Relaxed structures from a DFT study of Ag on Mo's site at the ⟨100⟩ edge dislocation in Mo (Im-3m)

They can include metastable forms and reference structures, such as a clean host or a free molecule. Learned potentials proposed many of the starting structures, and made any amorphous part.

The defect in the dipole's cell (AgMo587), relaxed in PBEsol with the first 380 atoms held:
588
Lattice="33.1361 0 0 0.0801 30.9729 2.2131 0 0 8.8525" pbc="T T T"
Mo 2.434 0.115 2.214
Mo 5.752 0.269 2.214
Mo 12.323 0.321 2.215
Mo 9.05 0.395 2.215
Mo 30.522 2.029 2.214
Mo 17.471 2.063 2.214
Mo 0.67 2.172 2.214
Mo 3.99 2.324 2.214
Mo 14.122 2.3 2.215
Mo 7.349 2.524 2.214
Mo 10.694 2.629 2.215
Mo 22.416 4.029 2.215
Mo 25.617 4.036 2.215
Mo 19.206 4.133 2.215
Mo 28.83 4.128 2.214
Mo 15.973 4.303 2.215
Mo 32.056 4.253 2.214
Mo 2.166 4.386 2.214
Mo 5.458 4.538 2.214
Mo 12.685 4.525 2.216
Mo 8.857 4.796 2.215
Mo 24.039 6.228 2.215
Mo 20.884 6.273 2.215
Mo 27.196 6.273 2.215
Mo 17.724 6.394 2.215
Mo 30.359 6.372 2.214
Mo 0.39 6.494 2.215
Mo 3.573 6.622 2.215
Mo 11.289 6.626 2.218
Mo 14.548 6.554 2.215
Mo 6.757 6.777 2.215
Mo 19.416 8.543 2.215
Mo 22.511 8.459 2.215
Mo 25.614 8.457 2.215
Mo 28.721 8.528 2.214
Mo 31.82 8.642 2.214
Mo 16.344 8.687 2.215
Mo 1.76 8.773 2.214
Mo 13.34 8.846 2.216
Mo 4.787 8.926 2.214
Mo 7.712 9.121 2.216
Mo 10.466 9.086 2.216
Mo 21.018 10.728 2.215
Mo 24.078 10.677 2.214
Mo 27.144 10.715 2.214
Mo 30.202 10.817 2.214
Mo 17.98 10.856 2.215
Mo 0.104 10.951 2.214
Mo 14.979 11.032 2.215
Mo 3.113 11.105 2.214
Mo 12.019 11.245 2.215
Mo 6.087 11.284 2.215
Mo 9.059 11.44 2.216
Mo 22.566 12.93 2.214
Mo 25.606 12.921 2.214
Mo 19.54 13.039 2.215
Mo 28.644 13.005 2.214
Mo 31.664 13.139 2.214
Mo 16.539 13.212 2.215
Mo 1.531 13.295 2.214
Mo 13.554 13.409 2.215
Mo 4.524 13.46 2.214
Mo 7.526 13.598 2.215
Mo 10.556 13.59 2.215
Mo 33.128 15.487 2.214
Mo 2.993 15.645 2.214
Mo 15.066 15.583 2.214
Mo 6.005 15.781 2.215
Mo 9.036 15.83 2.215
Mo 12.066 15.757 2.214
Mo 1.456 17.835 2.215
Mo 13.58 17.935 2.214
Mo 4.477 17.969 2.215
Mo 10.555 18.044 2.214
Mo 7.514 18.054 2.215
Mo 2.918 20.157 2.215
Mo 12.102 20.246 2.214
Mo 5.977 20.26 2.215
Mo 9.043 20.297 2.214
Mo 4.4 22.446 2.214
Mo 7.506 22.517 2.214
Mo 10.61 22.515 2.213
Mo 2.761 24.602 2.214
Mo 5.925 24.702 2.214
Mo 9.081 24.747 2.214
Mo 12.236 24.702 2.214
Mo 4.29 26.847 2.214
Mo 7.504 26.938 2.214
Mo 10.705 26.945 2.214
Mo 2.599 28.945 2.214
Mo 5.874 29.08 2.214
Mo 12.366 29.101 2.214
Mo 9.124 29.161 2.214
Mo 0.778 0.038 4.427
Mo 4.091 0.192 4.427
Mo 13.983 0.196 4.428
Mo 7.407 0.346 4.428
Mo 10.68 0.395 4.428
Mo 32.161 2.1 4.427
Mo 2.322 2.247 4.427
Mo 15.801 2.174 4.428
Mo 5.661 2.414 4.427
Mo 12.339 2.514 4.428
Mo 9 2.595 4.428
Mo 20.811 4.069 4.428
Mo 27.222 4.077 4.428
Mo 17.583 4.215 4.428
Mo 30.44 4.188 4.428
Mo 0.538 4.319 4.428
Mo 14.342 4.405 4.428
Mo 3.791 4.456 4.427
Mo 7.144 4.661 4.428
Mo 10.455 4.899 4.429
Mo 22.459 6.238 4.428
Mo 25.615 6.241 4.428
Mo 19.301 6.326 4.428
Mo 28.774 6.317 4.427
Mo 31.938 6.432 4.428
Mo 16.128 6.475 4.428
Mo 1.97 6.557 4.427
Mo 12.932 6.615 4.43
Mo 5.148 6.69 4.428
Mo 8.415 6.878 4.427
Mo 24.06 8.447 4.428
Mo 20.96 8.493 4.428
Mo 27.167 8.486 4.428
Mo 17.872 8.609 4.428
Mo 30.271 8.582 4.427
Mo 0.225 8.705 4.427
Mo 3.281 8.844 4.428
Mo 14.824 8.769 4.429
Mo 11.86 8.926 4.429
Mo 6.259 9.002 4.428
Mo 9.098 9.301 4.43
Mo 22.546 10.692 4.428
Mo 25.611 10.685 4.427
Mo 19.496 10.786 4.428
Mo 28.675 10.76 4.427
Mo 16.474 10.94 4.428
Mo 31.725 10.88 4.427
Mo 1.613 11.026 4.427
Mo 13.495 11.123 4.428
Mo 4.602 11.191 4.428
Mo 7.555 11.398 4.428
Mo 10.557 11.389 4.429
Mo 24.086 12.912 4.427
Mo 21.05 12.973 4.428
Mo 27.127 12.953 4.427
Mo 18.036 13.118 4.428
Mo 30.156 13.068 4.427
Mo 0.031 13.216 4.427
Mo 15.046 13.31 4.428
Mo 3.028 13.378 4.427
Mo 6.022 13.54 4.428
Mo 12.062 13.508 4.428
Mo 9.043 13.622 4.428
Mo 31.628 15.407 4.428
Mo 16.56 15.487 4.427
Mo 1.492 15.567 4.427
Mo 4.498 15.715 4.428
Mo 13.567 15.676 4.427
Mo 7.518 15.821 4.428
Mo 10.553 15.811 4.428
Mo 33.089 17.759 4.428
Mo 2.965 17.906 4.428
Mo 15.084 17.856 4.427
Mo 5.994 18.022 4.428
Mo 12.071 18.002 4.427
Mo 9.035 18.062 4.428
Mo 1.396 20.094 4.428
Mo 4.446 20.214 4.428
Mo 13.624 20.189 4.427
Mo 7.51 20.289 4.427
Mo 10.575 20.283 4.427
Mo 2.85 22.392 4.428
Mo 5.954 22.488 4.427
Mo 9.06 22.527 4.427
Mo 12.161 22.481 4.427
Mo 4.346 24.657 4.427
Mo 7.506 24.734 4.427
Mo 10.661 24.736 4.427
Mo 2.68 26.786 4.427
Mo 5.898 26.898 4.427
Mo 12.31 26.905 4.427
Mo 9.107 26.956 4.427
Mo 0.96 28.874 4.427
Mo 4.24 29.016 4.427
Mo 14.005 29.014 4.428
Mo 7.503 29.132 4.427
Mo 10.745 29.151 4.428
Mo 2.434 0.115 6.641
Mo 5.753 0.269 6.64
Mo 12.323 0.321 6.641
Mo 9.05 0.395 6.641
Mo 30.522 2.029 6.641
Mo 17.471 2.063 6.641
Mo 0.67 2.172 6.641
Mo 3.99 2.324 6.64
Mo 14.122 2.3 6.641
Mo 7.349 2.524 6.641
Mo 10.694 2.629 6.641
Mo 22.416 4.029 6.641
Mo 25.617 4.036 6.641
Mo 19.206 4.133 6.641
Mo 28.83 4.128 6.641
Mo 15.973 4.303 6.641
Mo 32.056 4.253 6.641
Mo 2.166 4.386 6.641
Mo 5.458 4.538 6.64
Mo 12.685 4.525 6.642
Mo 8.857 4.797 6.641
Mo 24.039 6.228 6.641
Mo 20.884 6.273 6.641
Mo 27.196 6.273 6.641
Mo 17.724 6.394 6.641
Mo 30.359 6.372 6.64
Mo 0.39 6.494 6.641
Mo 3.573 6.622 6.641
Mo 11.289 6.626 6.643
Mo 14.548 6.554 6.642
Mo 6.757 6.777 6.641
Mo 19.416 8.543 6.641
Mo 22.511 8.459 6.641
Mo 25.614 8.457 6.641
Mo 28.721 8.528 6.641
Mo 31.82 8.642 6.64
Mo 16.344 8.687 6.642
Mo 1.76 8.773 6.64
Mo 13.34 8.846 6.643
Mo 4.787 8.926 6.641
Mo 7.712 9.121 6.642
Mo 10.466 9.086 6.643
Mo 21.018 10.728 6.641
Mo 24.078 10.677 6.641
Mo 27.144 10.715 6.64
Mo 30.202 10.817 6.64
Mo 17.98 10.856 6.641
Mo 0.104 10.951 6.64
Mo 14.979 11.032 6.641
Mo 3.113 11.105 6.64
Mo 12.019 11.245 6.641
Mo 6.087 11.284 6.641
Mo 9.059 11.44 6.642
Mo 22.566 12.93 6.641
Mo 25.606 12.921 6.64
Mo 19.54 13.039 6.641
Mo 28.644 13.005 6.64
Mo 31.664 13.139 6.64
Mo 16.539 13.212 6.641
Mo 1.531 13.295 6.64
Mo 13.554 13.409 6.641
Mo 4.524 13.46 6.64
Mo 7.526 13.598 6.641
Mo 10.556 13.59 6.641
Mo 33.128 15.487 6.64
Mo 2.993 15.645 6.641
Mo 15.066 15.583 6.64
Mo 6.005 15.781 6.641
Mo 9.036 15.83 6.641
Mo 12.066 15.757 6.641
Mo 1.456 17.835 6.641
Mo 13.58 17.935 6.64
Mo 4.477 17.969 6.641
Mo 10.555 18.044 6.64
Mo 7.514 18.054 6.641
Mo 2.918 20.157 6.641
Mo 12.102 20.246 6.64
Mo 5.977 20.26 6.641
Mo 9.043 20.297 6.64
Mo 4.4 22.446 6.641
Mo 7.506 22.517 6.64
Mo 10.61 22.515 6.64
Mo 2.761 24.602 6.641
Mo 5.925 24.702 6.64
Mo 9.081 24.747 6.64
Mo 12.236 24.702 6.64
Mo 4.29 26.847 6.64
Mo 7.504 26.938 6.64
Mo 10.705 26.945 6.64
Mo 2.599 28.945 6.64
Mo 5.874 29.08 6.64
Mo 12.366 29.101 6.641
Mo 9.124 29.161 6.64
Mo 0.778 0.038 8.854
Mo 4.091 0.192 8.854
Mo 13.983 0.196 8.854
Mo 7.407 0.346 8.854
Mo 10.68 0.395 8.855
Mo 32.161 2.1 8.854
Mo 2.322 2.247 8.854
Mo 15.801 2.174 8.855
Mo 5.661 2.414 8.854
Mo 12.339 2.514 8.855
Mo 9 2.595 8.855
Mo 20.811 4.069 8.854
Mo 27.222 4.077 8.854
Mo 17.583 4.215 8.854
Mo 30.44 4.188 8.854
Mo 0.538 4.319 8.854
Mo 14.341 4.405 8.855
Mo 3.791 4.456 8.854
Mo 7.144 4.661 8.855
Mo 10.456 4.897 8.856
Mo 22.459 6.238 8.855
Mo 25.615 6.241 8.855
Mo 19.301 6.326 8.855
Mo 28.774 6.317 8.854
Mo 31.938 6.432 8.855
Mo 16.128 6.475 8.855
Mo 1.97 6.557 8.854
Mo 12.932 6.615 8.857
Mo 5.148 6.69 8.855
Mo 8.415 6.878 8.854
Mo 24.06 8.447 8.855
Mo 20.96 8.493 8.855
Mo 27.167 8.486 8.854
Mo 17.872 8.609 8.855
Mo 30.271 8.582 8.854
Mo 0.225 8.705 8.854
Mo 3.281 8.844 8.854
Mo 14.824 8.769 8.856
Mo 11.86 8.926 8.856
Mo 6.259 9.002 8.855
Mo 9.098 9.301 8.856
Mo 22.546 10.692 8.854
Mo 25.611 10.685 8.854
Mo 19.496 10.786 8.855
Mo 28.675 10.76 8.854
Mo 16.474 10.94 8.855
Mo 31.725 10.88 8.854
Mo 1.613 11.026 8.854
Mo 13.495 11.123 8.855
Mo 4.602 11.192 8.854
Mo 7.555 11.398 8.854
Mo 10.557 11.389 8.855
Mo 24.086 12.912 8.854
Mo 21.05 12.973 8.854
Mo 27.127 12.953 8.854
Mo 18.036 13.118 8.855
Mo 30.156 13.068 8.854
Mo 0.031 13.216 8.854
Mo 15.046 13.31 8.855
Mo 3.028 13.378 8.854
Mo 6.022 13.54 8.855
Mo 12.062 13.508 8.855
Mo 9.043 13.622 8.855
Mo 31.628 15.407 8.854
Mo 16.56 15.487 8.854
Mo 1.492 15.567 8.854
Mo 4.498 15.715 8.855
Mo 13.567 15.676 8.854
Mo 7.518 15.821 8.855
Mo 10.553 15.811 8.854
Mo 33.089 17.759 8.855
Mo 2.965 17.906 8.854
Mo 15.084 17.856 8.854
Mo 5.994 18.022 8.855
Mo 12.071 18.002 8.854
Mo 9.035 18.062 8.854
Mo 1.396 20.094 8.855
Mo 4.446 20.214 8.854
Mo 13.624 20.189 8.854
Mo 7.51 20.289 8.854
Mo 10.575 20.283 8.854
Mo 2.85 22.392 8.854
Mo 5.954 22.488 8.854
Mo 9.06 22.527 8.854
Mo 12.161 22.481 8.854
Mo 4.346 24.657 8.854
Mo 7.506 24.734 8.854
Mo 10.661 24.736 8.853
Mo 2.68 26.786 8.854
Mo 5.898 26.898 8.854
Mo 12.31 26.905 8.854
Mo 9.107 26.956 8.854
Mo 0.96 28.874 8.854
Mo 4.24 29.016 8.854
Mo 14.005 29.014 8.854
Mo 7.503 29.132 8.854
Mo 10.745 29.151 8.854
Mo 15.674 0.063 2.215
Mo 24.002 1.82 2.215
Mo 20.755 1.889 2.214
Mo 27.248 1.889 2.215
Mo 24.085 15.142 2.213
Mo 21.056 15.216 2.216
Mo 27.117 15.191 2.214
Mo 30.128 15.329 2.214
Mo 18.055 15.39 2.214
Mo 22.566 17.382 2.211
Mo 25.597 17.37 2.214
Mo 28.6 17.511 2.213
Mo 19.567 17.562 2.213
Mo 31.591 17.679 2.215
Mo 16.581 17.763 2.214
Mo 24.072 19.527 2.217
Mo 21.107 19.718 2.211
Mo 27.044 19.682 2.218
Mo 18.143 19.937 2.214
Mo 30.012 19.866 2.215
Mo 33.018 20.024 2.215
Mo 15.141 20.119 2.213
Mo 25.441 21.837 2.226
Mo 22.678 21.866 2.198
Mo 19.792 22.114 2.211
Mo 28.344 22.052 2.214
Mo 31.361 22.203 2.215
Mo 1.301 22.334 2.215
Mo 16.781 22.287 2.213
Mo 13.707 22.432 2.214
Mo 26.343 24.212 2.201
Mo 21.801 24.284 2.234
Mo 29.55 24.349 2.212
Mo 18.578 24.415 2.213
Mo 32.729 24.482 2.216
Mo 15.401 24.58 2.214
Mo 24.094 26.162 2.174
Mo 20.469 26.442 2.227
Mo 27.65 26.417 2.215
Mo 30.946 26.587 2.215
Mo 1.06 26.722 2.214
Mo 17.166 26.669 2.216
Mo 13.921 26.841 2.214
Mo 22.411 28.403 2.231
Mo 25.729 28.417 2.205
Mo 29.112 28.64 2.215
Mo 19.012 28.682 2.216
Mo 32.443 28.801 2.214
Mo 15.656 28.909 2.215
Mo 24.073 30.589 2.216
Mo 20.789 30.688 2.22
Mo 27.356 30.69 2.213
Mo 17.439 30.913 2.215
Mo 30.677 30.855 2.215
Mo 22.38 1.835 4.428
Mo 25.621 1.838 4.428
Mo 19.112 1.97 4.425
Mo 28.879 1.955 4.427
Mo 24.016 4.021 4.428
Mo 22.568 15.163 4.427
Mo 25.604 15.152 4.427
Mo 19.553 15.297 4.428
Mo 28.624 15.257 4.427
Mo 24.081 17.348 4.427
Mo 27.103 17.43 4.427
Mo 21.061 17.463 4.427
Mo 30.096 17.593 4.428
Mo 18.075 17.661 4.427
Mo 22.572 19.579 4.426
Mo 25.571 19.572 4.427
Mo 19.628 19.84 4.427
Mo 28.528 19.777 4.427
Mo 31.511 19.95 4.428
Mo 16.647 20.034 4.427
Mo 24.027 21.679 4.426
Mo 21.272 22.011 4.425
Mo 26.858 21.962 4.427
Mo 29.834 22.131 4.428
Mo 18.302 22.198 4.426
Mo 32.892 22.271 4.428
Mo 15.251 22.365 4.427
Mo 24.671 24.116 4.428
Mo 20.19 24.329 4.426
Mo 27.924 24.279 4.427
Mo 31.132 24.419 4.427
Mo 1.176 24.544 4.427
Mo 17 24.498 4.427
Mo 13.822 24.649 4.427
Mo 22.545 26.164 4.427
Mo 25.924 26.315 4.428
Mo 29.304 26.509 4.428
Mo 18.813 26.566 4.427
Mo 32.576 26.656 4.428
Mo 15.543 26.758 4.427
Mo 24.094 28.369 4.427
Mo 20.759 28.504 4.427
Mo 27.433 28.544 4.428
Mo 30.786 28.722 4.428
Mo 17.326 28.799 4.427
Mo 22.438 30.612 4.427
Mo 25.711 30.615 4.427
Mo 19.128 30.793 4.427
Mo 29.02 30.773 4.428
Mo 32.338 30.934 4.427
Mo 15.673 0.061 6.641
Mo 24.003 1.82 6.641
Mo 20.754 1.889 6.641
Mo 27.247 1.89 6.641
Mo 24.085 15.142 6.64
Mo 21.056 15.216 6.639
Mo 27.117 15.191 6.639
Mo 30.128 15.329 6.64
Mo 18.055 15.39 6.641
Mo 22.566 17.382 6.642
Mo 25.598 17.37 6.64
Mo 28.6 17.511 6.643
Mo 19.567 17.561 6.64
Mo 31.591 17.679 6.641
Mo 16.581 17.763 6.64
Mo 24.072 19.526 6.635
Mo 21.107 19.719 6.643
Mo 27.044 19.681 6.636
Mo 18.143 19.937 6.639
Mo 30.012 19.866 6.64
Mo 33.018 20.024 6.641
Mo 15.141 20.118 6.64
Mo 25.44 21.836 6.626
Mo 19.792 22.115 6.639
Mo 28.344 22.052 6.64
Mo 31.361 22.203 6.641
Mo 1.301 22.334 6.64
Mo 16.781 22.287 6.641
Mo 13.707 22.432 6.64
Mo 21.804 24.285 6.615
Mo 29.549 24.349 6.643
Mo 18.578 24.415 6.64
Mo 32.728 24.482 6.639
Mo 15.401 24.58 6.64
Mo 20.467 26.441 6.626
Mo 27.651 26.417 6.64
Mo 30.946 26.587 6.64
Mo 1.061 26.722 6.64
Mo 17.166 26.67 6.639
Mo 13.921 26.841 6.641
Mo 22.412 28.403 6.623
Mo 29.112 28.64 6.641
Mo 19.011 28.682 6.638
Mo 32.443 28.801 6.641
Mo 15.656 28.909 6.64
Mo 24.072 30.588 6.639
Mo 20.79 30.689 6.634
Mo 27.356 30.69 6.642
Mo 17.439 30.913 6.64
Mo 30.677 30.856 6.64
Mo 22.678 21.865 6.654
Mo 26.344 24.211 6.655
Mo 24.098 26.163 6.68
Mo 25.73 28.418 6.65
Mo 22.38 1.835 8.853
Mo 25.621 1.838 8.853
Mo 19.113 1.97 8.856
Mo 28.879 1.954 8.855
Mo 24.016 4.021 8.854
Mo 22.567 15.161 8.853
Mo 25.605 15.15 8.853
Mo 19.555 15.299 8.854
Mo 28.623 15.258 8.853
Mo 24.08 17.348 8.853
Mo 27.105 17.429 8.853
Mo 21.059 17.46 8.853
Mo 30.096 17.595 8.854
Mo 18.073 17.662 8.853
Mo 22.58 19.592 8.853
Mo 25.573 19.567 8.853
Mo 19.633 19.845 8.853
Mo 28.521 19.788 8.854
Mo 31.51 19.949 8.854
Mo 16.649 20.034 8.853
Mo 24.087 21.636 8.852
Mo 21.285 22.031 8.852
Mo 26.871 21.979 8.853
Mo 29.849 22.121 8.854
Mo 18.302 22.196 8.852
Mo 32.898 22.271 8.854
Mo 15.25 22.366 8.853
Mo 20.179 24.328 8.852
Ag 24.058 24.273 8.853
Mo 27.985 24.277 8.854
Mo 31.143 24.417 8.854
Mo 1.178 24.544 8.853
Mo 17.004 24.501 8.853
Mo 13.824 24.649 8.853
Mo 22.189 26.314 8.851
Mo 25.989 26.28 8.852
Mo 29.319 26.516 8.854
Mo 18.82 26.57 8.853
Mo 32.577 26.656 8.854
Mo 15.547 26.76 8.853
Mo 24.064 28.379 8.854
Mo 27.436 28.541 8.854
Mo 20.709 28.553 8.853
Mo 30.787 28.727 8.854
Mo 17.327 28.8 8.854
Mo 22.439 30.606 8.854
Mo 25.708 30.613 8.854
Mo 19.12 30.801 8.853
Mo 29.018 30.776 8.854
Mo 32.338 30.934 8.854
